Relaxed crystal structures

Mg4Zr12N15 (Im-3m), no spin, relaxed in r2SCAN:
{"group": "Im-3m", "cell": {"a": 9.078}, "sites": [["Mg", "8c", 0.25, 0.25, 0.25], ["Zr", "12e", 0.2566, 0, 0], ["Zr", "12d", 0.25, 0, 0.5], ["N", "6b", 0, 0.5, 0.5], ["N", "24h", 0, 0.2499, 0.2499]]}

ThHfZr2N4 (R3m), relaxed in r2SCAN:
{"group": "R3m", "cell": {"a": 3.281, "c": 33.594}, "sites": [["Th", "3a", 0, 0, 0], ["Hf", "3a", 0, 0, 0.2458], ["Zr", "3a", 0, 0, 0.4999], ["Zr", "3a", 0, 0, 0.7547], ["N", "3a", 0, 0, 0.1278], ["N", "3a", 0, 0, 0.3853], ["N", "3a", 0, 0, 0.613], ["N", "3a", 0, 0, 0.8738]]}
